Relaxed crystal structures

PaRu (Cmcm), relaxed in r2SCAN:
{"group": "Cmcm", "cell": {"a": 3.765, "b": 11.47, "c": 3.822}, "sites": [["Pa", "4c", 0, 0.1364, 0.25], ["Ru", "4c", 0, 0.3984, 0.25]]}

PaRe2 (Fd-3m), relaxed in r2SCAN:
{"group": "Fd-3m", "origin": 2, "cell": {"a": 7.644}, "sites": [["Pa", "8a", 0.125, 0.125, 0.125], ["Re", "16d", 0.5, 0.5, 0.5]]}

PaRe2 (I41/amd), relaxed in r2SCAN:
{"group": "I4_1/amd", "origin": 2, "cell": {"a": 5.718, "c": 6.838}, "sites": [["Pa", "4a", 0, 0.75, 0.125], ["Re", "8d", 0, 0, 0.5]]}

PaOs2 (I-42d), relaxed in r2SCAN:
{"group": "I-42d", "cell": {"a": 5.267, "c": 7.715}, "sites": [["Pa", "4a", 0, 0, 0], ["Os", "8d", 0.4477, 0.25, 0.125]]}
